Relaxed structures: ZnGeO3

In ZnGeO3, one Ge atom in 8 was replaced by Pd, Pt or Pb. All runs used one cell of 40 atoms, in which the atoms and the lattice relaxed.

ZnGeO3 (Pnma), relaxed in r2SCAN+rVV10+SOC:
{"group": "Pnma", "cell": {"a": 5.063, "b": 7.293, "c": 4.98}, "sites": [["Ge", "4a", 0, 0, 0], ["O", "4c", 0.058, 0.25, 0.8855], ["O", "8d", 0.1908, 0.061, 0.3152], ["Zn", "4c", 0.0401, 0.75, 0.5052]]}

Pd substituting for Ge in ZnGeO3 (Pnma), 1 in 8, relaxed in HSE06:
40
Lattice="-5.0761 0.0169 4.9985 5.0981 -0.0063 5.0208 -0.0169 7.3326 0.0077" pbc="T T T"
Pd 0 0 0
Ge -0.008 3.666 0.004
O 0.335 5.464 0.607
O -0.994 0.531 1.617
O -0.975 3.257 1.589
Ge -2.538 0.008 2.499
Ge 2.549 -0.003 2.51
Zn 0.215 1.867 2.497
Ge -2.546 3.675 2.503
Ge 2.541 3.663 2.514
Zn -0.204 5.496 2.552
O -2.853 1.832 3.068
O 2.254 1.849 3.08
O 0.94 6.917 3.42
O 0.979 4.112 3.452
O -1.576 4.105 4.084
O 3.538 4.119 4.083
O -1.568 6.899 4.084
O 3.422 6.866 4.088
O -0.287 1.846 4.458
Ge 0.011 0.005 5.01
Zn 2.729 1.819 5.038
Zn -2.33 1.878 5.014
Ge 0.003 3.672 5.014
Zn -2.724 5.524 4.989
Zn 2.335 5.465 5.013
O 0.292 5.498 5.569
O 1.573 0.444 5.943
O -3.417 0.477 5.939
O -3.533 3.224 5.944
O 1.582 3.238 5.944
O -0.934 0.426 6.607
O -0.974 3.231 6.575
O -2.249 5.494 6.947
O 2.858 5.511 6.959
Zn 0.21 1.847 7.475
Zn -0.209 5.476 7.53
O 0.98 4.086 8.438
O 0.999 6.812 8.41
O -0.33 1.879 9.42

Pd substituting for Ge in ZnGeO3 (Pnma), 1 in 8, relaxed in PBEsol:
40
Lattice="-5.0816 0.0169 5.0162 5.1019 -0.0048 5.0367 -0.0157 7.3651 0.0089" pbc="T T T"
Pd 0 0 0
Ge -0.008 3.683 0.004
O 0.369 5.485 0.623
O -1.006 0.581 1.612
O -0.956 3.279 1.621
Ge -2.541 0.008 2.508
Ge 2.551 -0.002 2.518
Zn 0.217 1.873 2.508
Ge -2.549 3.691 2.513
Ge 2.543 3.68 2.523
Zn -0.207 5.515 2.555
O -2.882 1.833 3.094
O 2.227 1.863 3.103
O 0.923 6.947 3.409
O 0.978 4.157 3.461
O -1.597 4.135 4.114
O 3.539 4.158 4.103
O -1.563 6.912 4.1
O 3.399 6.895 4.122
O -0.314 1.855 4.459
Ge 0.01 0.006 5.026
Zn -2.33 1.895 5.03
Ge 0.002 3.689 5.031
Zn 2.335 5.482 5.032
Zn -2.729 5.564 5.007
Zn 2.734 1.814 5.055
O 0.319 5.522 5.602
O -3.395 0.482 5.939
O 1.601 3.242 5.947
O 1.568 0.465 5.961
O -3.535 3.219 5.958
O -0.973 3.22 6.6
O -0.919 0.43 6.653
O -2.222 5.514 6.959
O 2.887 5.544 6.968
Zn 0.212 1.862 7.506
Zn -0.212 5.504 7.554
O 0.96 4.099 8.441
O 1.01 6.796 8.449
O -0.364 1.892 9.439

Pd substituting for Ge in ZnGeO3 (Pnma), 1 in 8, relaxed in r2SCAN:
40
Lattice="-5.0813 0.0192 5.0021 5.1032 -0.008 5.0241 -0.0197 7.3455 0.0082" pbc="T T T"
Pd 0 0 0
Ge -0.01 3.673 0.004
O 0.349 5.46 0.619
O -1.005 0.559 1.623
O -0.974 3.264 1.599
Ge -2.541 0.01 2.501
Ge 2.552 -0.004 2.512
Zn 0.219 1.873 2.499
Ge -2.551 3.682 2.505
Ge 2.542 3.669 2.516
Zn -0.21 5.503 2.555
O -2.868 1.833 3.079
O 2.248 1.855 3.09
O 0.928 6.93 3.411
O 0.978 4.129 3.454
O -1.586 4.117 4.093
O 3.542 4.139 4.086
O -1.569 6.905 4.089
O 3.401 6.875 4.097
O -0.296 1.85 4.455
Ge 0.011 0.006 5.013
Zn 2.735 1.815 5.045
Zn -2.329 1.888 5.018
Ge 0.001 3.678 5.017
Zn -2.733 5.542 4.989
Zn 2.331 5.468 5.017
O 0.298 5.507 5.58
O -3.399 0.482 5.937
O 1.571 0.452 5.945
O -3.54 3.218 5.948
O 1.588 3.24 5.941
O -0.926 0.427 6.623
O -0.976 3.228 6.581
O -2.246 5.501 6.944
O 2.87 5.524 6.955
Zn 0.212 1.853 7.479
Zn -0.217 5.484 7.536
O 0.976 4.093 8.435
O 1.007 6.797 8.412
O -0.347 1.896 9.415

Pd substituting for Ge in ZnGeO3 (Pnma), 1 in 8, relaxed in r2SCAN+rVV10+SOC:
40
Lattice="-5.0713 0.0184 4.9888 5.093 -0.0076 5.0106 -0.0189 7.3235 0.0079" pbc="T T T"
Pd 0 0 0
Ge -0.009 3.662 0.004
O 0.347 5.444 0.62
O -1.002 0.558 1.619
O -0.971 3.252 1.595
Ge -2.536 0.009 2.494
Ge 2.546 -0.004 2.505
Zn 0.224 1.866 2.489
Ge -2.545 3.671 2.498
Ge 2.537 3.658 2.509
Zn -0.214 5.487 2.55
O -2.862 1.828 3.073
O 2.245 1.849 3.084
O 0.976 4.118 3.443
O 0.927 6.908 3.401
O -1.583 4.106 4.082
O 3.534 4.128 4.076
O -1.566 6.883 4.078
O 3.396 6.853 4.087
O -0.294 1.844 4.441
Ge 0.011 0.005 5
Zn 2.734 1.81 5.034
Zn -2.319 1.882 5.006
Ge 0.001 3.667 5.004
Zn -2.732 5.524 4.973
Zn 2.322 5.452 5.001
O 0.297 5.49 5.567
O -3.393 0.481 5.92
O 1.569 0.451 5.929
O -3.531 3.206 5.932
O 1.586 3.229 5.925
O -0.924 0.426 6.606
O -0.973 3.217 6.564
O -2.242 5.485 6.923
O 2.864 5.507 6.935
Zn 0.217 1.847 7.457
Zn -0.221 5.468 7.518
O 0.973 4.082 8.412
O 1.004 6.776 8.388
O -0.345 1.89 9.388

Pt substituting for Ge in ZnGeO3 (Pnma), 1 in 8, relaxed in HSE06:
40
Lattice="-5.0772 0.0296 5.0016 5.1045 -0.0155 5.0292 -0.0328 7.343 0.0103" pbc="T T T"
Pt 0 0 0
Ge -0.016 3.671 0.005
O 0.338 5.464 0.611
O -0.999 0.553 1.626
O -0.984 3.272 1.595
Ge -2.539 0.015 2.501
Ge 2.552 -0.008 2.515
Zn 0.21 1.883 2.511
Ge -2.555 3.686 2.506
Ge 2.536 3.664 2.52
Zn -0.213 5.496 2.56
O -2.866 1.839 3.071
O 2.251 1.853 3.084
O 0.916 6.932 3.417
O 0.976 4.115 3.46
O -1.583 4.111 4.088
O 3.54 4.128 4.089
O -1.584 6.915 4.095
O 3.393 6.874 4.096
O -0.29 1.852 4.469
Ge 0.014 0.007 5.015
Zn 2.714 1.829 5.042
Zn -2.332 1.893 5.017
Ge -0.003 3.679 5.021
Zn -2.719 5.528 4.999
Zn 2.327 5.464 5.024
O 0.285 5.505 5.572
O 1.578 0.442 5.946
O -3.398 0.483 5.945
O -3.546 3.229 5.952
O 1.577 3.247 5.953
O -0.922 0.425 6.624
O -0.981 3.242 6.581
O -2.257 5.504 6.957
O 2.86 5.519 6.97
Zn 0.208 1.861 7.481
Zn -0.215 5.474 7.53
O 0.978 4.085 8.446
O 0.994 6.804 8.415
O -0.344 1.893 9.43

Pt substituting for Ge in ZnGeO3 (Pnma), 1 in 8, relaxed in PBEsol:
40
Lattice="-5.0833 0.0309 5.0184 5.1084 -0.0141 5.0437 -0.0327 7.3747 0.0123" pbc="T T T"
Pt 0 0 0
Ge -0.016 3.687 0.006
O 0.372 5.491 0.625
O -1.01 0.602 1.616
O -0.964 3.296 1.628
Ge -2.542 0.015 2.509
Ge 2.554 -0.007 2.522
Zn 0.211 1.891 2.521
Ge -2.558 3.703 2.515
Ge 2.538 3.68 2.528
Zn -0.217 5.517 2.563
O -2.894 1.839 3.097
O 2.223 1.867 3.106
O 0.9 6.962 3.405
O 0.974 4.161 3.469
O -1.604 4.141 4.119
O 3.541 4.166 4.109
O -1.58 6.928 4.11
O 3.371 6.905 4.134
O -0.318 1.863 4.47
Ge 0.013 0.008 5.031
Zn -2.334 1.911 5.032
Ge -0.004 3.696 5.037
Zn 2.326 5.48 5.043
Zn -2.723 5.568 5.018
Zn 2.715 1.823 5.057
O 0.31 5.529 5.605
O -3.379 0.487 5.94
O 1.572 0.464 5.964
O -3.549 3.226 5.965
O 1.596 3.251 5.956
O -0.981 3.231 6.605
O -0.907 0.429 6.669
O -2.23 5.525 6.969
O 2.887 5.552 6.978
Zn 0.209 1.874 7.511
Zn -0.219 5.501 7.553
O 0.956 4.095 8.447
O 1.002 6.789 8.458
O -0.379 1.9 9.449

Pt substituting for Ge in ZnGeO3 (Pnma), 1 in 8, relaxed in r2SCAN:
40
Lattice="-5.0823 0.0321 5.004 5.1093 -0.0169 5.0312 -0.0356 7.3548 0.0111" pbc="T T T"
Pt 0 0 0
Ge -0.018 3.677 0.006
O 0.351 5.465 0.622
O -1.008 0.58 1.628
O -0.982 3.279 1.605
Ge -2.541 0.016 2.502
Ge 2.555 -0.008 2.516
Zn 0.214 1.889 2.511
Ge -2.559 3.693 2.508
Ge 2.537 3.669 2.521
Zn -0.219 5.504 2.563
O -2.88 1.839 3.082
O 2.245 1.859 3.094
O 0.906 6.944 3.408
O 0.975 4.132 3.461
O -1.591 4.123 4.096
O 3.544 4.145 4.092
O -1.585 6.919 4.099
O 3.376 6.882 4.106
O -0.299 1.857 4.465
Ge 0.014 0.008 5.018
Zn 2.719 1.825 5.047
Zn -2.331 1.902 5.019
Ge -0.004 3.685 5.023
Zn -2.727 5.545 4.999
Zn 2.323 5.468 5.027
O 0.29 5.513 5.582
O -3.384 0.487 5.94
O 1.577 0.451 5.948
O -3.552 3.224 5.954
O 1.583 3.247 5.95
O -0.915 0.426 6.638
O -0.984 3.238 6.585
O -2.253 5.511 6.953
O 2.871 5.531 6.965
Zn 0.21 1.866 7.483
Zn -0.223 5.481 7.536
O 0.973 4.091 8.441
O 1 6.79 8.418
O -0.36 1.905 9.424

Pt substituting for Ge in ZnGeO3 (Pnma), 1 in 8, relaxed in r2SCAN+rVV10+SOC:
40
Lattice="-5.0726 0.0318 4.9912 5.0992 -0.0171 5.018 -0.0356 7.3333 0.0108" pbc="T T T"
Pt 0 0 0
Ge -0.018 3.667 0.005
O 0.349 5.447 0.623
O -1.005 0.577 1.626
O -0.98 3.266 1.6
Ge -2.536 0.016 2.496
Ge 2.55 -0.009 2.509
Zn 0.218 1.883 2.502
Ge -2.554 3.683 2.501
Ge 2.532 3.658 2.514
Zn -0.223 5.489 2.558
O -2.874 1.835 3.076
O 2.242 1.852 3.088
O 0.903 6.922 3.398
O 0.971 4.12 3.45
O -1.589 4.112 4.086
O 3.535 4.135 4.081
O -1.584 6.898 4.089
O 3.369 6.862 4.096
O -0.298 1.851 4.452
Ge 0.013 0.007 5.005
Zn 2.718 1.821 5.037
Zn -2.322 1.896 5.008
Ge -0.005 3.674 5.01
Zn -2.727 5.527 4.983
Zn 2.313 5.452 5.012
O 0.289 5.497 5.568
O 1.575 0.45 5.931
O -3.378 0.486 5.924
O -3.544 3.213 5.939
O 1.58 3.236 5.934
O -0.912 0.426 6.622
O -0.98 3.228 6.57
O -2.251 5.496 6.932
O 2.865 5.513 6.944
Zn 0.214 1.859 7.462
Zn -0.227 5.465 7.518
O 0.971 4.082 8.42
O 0.996 6.771 8.394
O -0.358 1.901 9.397

Pb substituting for Ge in ZnGeO3 (Pnma), 1 in 8, relaxed in HSE06:
40
Lattice="-5.113 0.0688 5.0306 5.1406 -0.0595 5.0584 -0.0935 7.4249 0.0068" pbc="T T T"
Pb 0 0 0
Ge -0.047 3.712 0.003
O 0.32 5.419 0.646
O -1.06 3.286 1.591
O -1.042 0.601 1.717
Ge -2.556 0.034 2.515
Ge 2.57 -0.03 2.529
Ge -2.603 3.747 2.519
Ge 2.524 3.683 2.533
Zn 0.186 1.955 2.565
Zn -0.254 5.523 2.601
O -2.945 1.887 3.099
O 2.252 1.871 3.114
O 0.821 7.022 3.398
O 0.946 4.129 3.478
O -1.608 4.153 4.105
O 3.542 4.192 4.089
O 3.271 6.917 4.097
O -1.666 6.994 4.146
O -0.323 1.88 4.517
Ge 0.014 0.005 5.044
Zn -2.353 1.963 5.036
Ge -0.033 3.717 5.048
Zn -2.747 5.559 5.027
Zn 2.681 1.875 5.069
Zn 2.287 5.471 5.06
O 0.257 5.554 5.578
O 1.6 0.44 5.95
O -3.337 0.517 5.999
O -3.608 3.242 6.007
O 1.542 3.281 5.99
O -1.012 3.306 6.618
O -0.887 0.412 6.698
O 2.879 5.547 6.996
O -2.318 5.563 6.981
Zn 0.188 1.911 7.495
Zn -0.252 5.48 7.53
O 0.976 6.833 8.379
O 0.994 4.148 8.505
O -0.386 2.015 9.45

Pb substituting for Ge in ZnGeO3 (Pnma), 1 in 8, relaxed in PBEsol:
40
Lattice="-5.1193 0.0737 5.0483 5.1456 -0.0617 5.0749 -0.0983 7.4598 0.0089" pbc="T T T"
Pb 0 0 0
Ge -0.049 3.73 0.004
O 0.362 5.439 0.661
O -1.043 3.315 1.624
O -1.054 0.654 1.719
Ge -2.56 0.037 2.524
Ge 2.573 -0.031 2.537
Ge 2.524 3.699 2.542
Ge -2.609 3.767 2.529
Zn 0.186 1.966 2.577
Zn -0.257 5.549 2.603
O -2.979 1.889 3.125
O 2.22 1.884 3.135
O 0.798 7.062 3.38
O 0.939 4.176 3.486
O -1.637 4.18 4.143
O 3.55 4.24 4.108
O 3.23 6.954 4.141
O -1.664 7.006 4.158
O -0.352 1.89 4.521
Zn -2.359 1.99 5.047
Zn -2.756 5.606 5.049
Ge 0.013 0.006 5.062
Zn 2.684 1.866 5.083
Ge -0.036 3.736 5.066
Zn 2.287 5.482 5.085
O 0.28 5.582 5.611
O -3.302 0.518 5.991
O 1.592 0.466 5.974
O -3.622 3.232 6.024
O 1.565 3.291 5.989
O -1.011 3.296 6.647
O -0.87 0.41 6.752
O -2.292 5.588 6.997
O 2.907 5.583 7.007
Zn 0.185 1.922 7.529
Zn -0.258 5.505 7.555
O 0.982 6.818 8.413
O 0.971 4.157 8.509
O -0.434 2.032 9.471

Pb substituting for Ge in ZnGeO3 (Pnma), 1 in 8, relaxed in r2SCAN:
40
Lattice="-5.1173 0.0721 5.0325 5.1448 -0.0616 5.0602 -0.0974 7.4365 0.0077" pbc="T T T"
Pb 0 0 0
Ge -0.049 3.718 0.004
O 0.335 5.422 0.656
O -1.057 3.295 1.6
O -1.049 0.625 1.721
Ge -2.559 0.036 2.516
Ge 2.572 -0.031 2.53
Ge 2.524 3.687 2.534
Ge -2.607 3.754 2.52
Zn 0.189 1.959 2.565
Zn -0.26 5.532 2.602
O -2.959 1.888 3.11
O 2.243 1.875 3.123
O 0.811 7.034 3.388
O 0.944 4.146 3.478
O -1.618 4.165 4.114
O 3.547 4.211 4.093
O 3.252 6.926 4.108
O -1.667 6.997 4.148
O -0.332 1.884 4.512
Ge 0.014 0.005 5.046
Zn -2.352 1.973 5.038
Zn -2.757 5.576 5.027
Zn 2.687 1.871 5.073
Ge -0.035 3.724 5.05
Zn 2.283 5.474 5.062
O 0.262 5.563 5.588
O -3.322 0.521 5.992
O 1.598 0.45 5.952
O -3.616 3.236 6.008
O 1.548 3.282 5.986
O -1.014 3.301 6.623
O -0.881 0.413 6.713
O -2.313 5.572 6.978
O 2.889 5.559 6.991
Zn 0.19 1.915 7.498
Zn -0.259 5.488 7.536
O 0.979 6.822 8.38
O 0.987 4.153 8.501
O -0.405 2.025 9.445

Pb substituting for Ge in ZnGeO3 (Pnma), 1 in 8, relaxed in r2SCAN+rVV10+SOC:
40
Lattice="-5.1069 0.0701 5.0183 5.134 -0.0601 5.0456 -0.0949 7.4123 0.0073" pbc="T T T"
Pb 0 0 0
Ge -0.047 3.706 0.004
O 0.336 5.405 0.658
O -1.053 3.282 1.595
O -1.045 0.625 1.715
Ge -2.553 0.035 2.509
Ge 2.567 -0.03 2.523
Ge -2.601 3.741 2.513
Ge 2.52 3.676 2.526
Zn 0.195 1.951 2.554
Zn -0.263 5.516 2.597
O -2.951 1.881 3.102
O 2.24 1.868 3.115
O 0.811 7.011 3.377
O 0.943 4.134 3.467
O -1.614 4.152 4.103
O 3.539 4.199 4.082
O 3.247 6.904 4.099
O -1.663 6.973 4.134
O -0.329 1.876 4.498
Ge 0.014 0.005 5.032
Zn -2.343 1.965 5.025
Ge -0.034 3.711 5.036
Zn 2.275 5.457 5.046
Zn -2.757 5.558 5.01
Zn 2.689 1.864 5.062
O 0.261 5.546 5.573
O 1.595 0.45 5.937
O -3.315 0.518 5.972
O -3.607 3.223 5.99
O 1.546 3.271 5.968
O -1.01 3.288 6.604
O -0.879 0.411 6.694
O 2.883 5.542 6.969
O -2.308 5.555 6.956
Zn 0.195 1.906 7.474
Zn -0.263 5.472 7.517
O 0.977 6.797 8.356
O 0.985 4.141 8.477
O -0.404 2.017 9.413
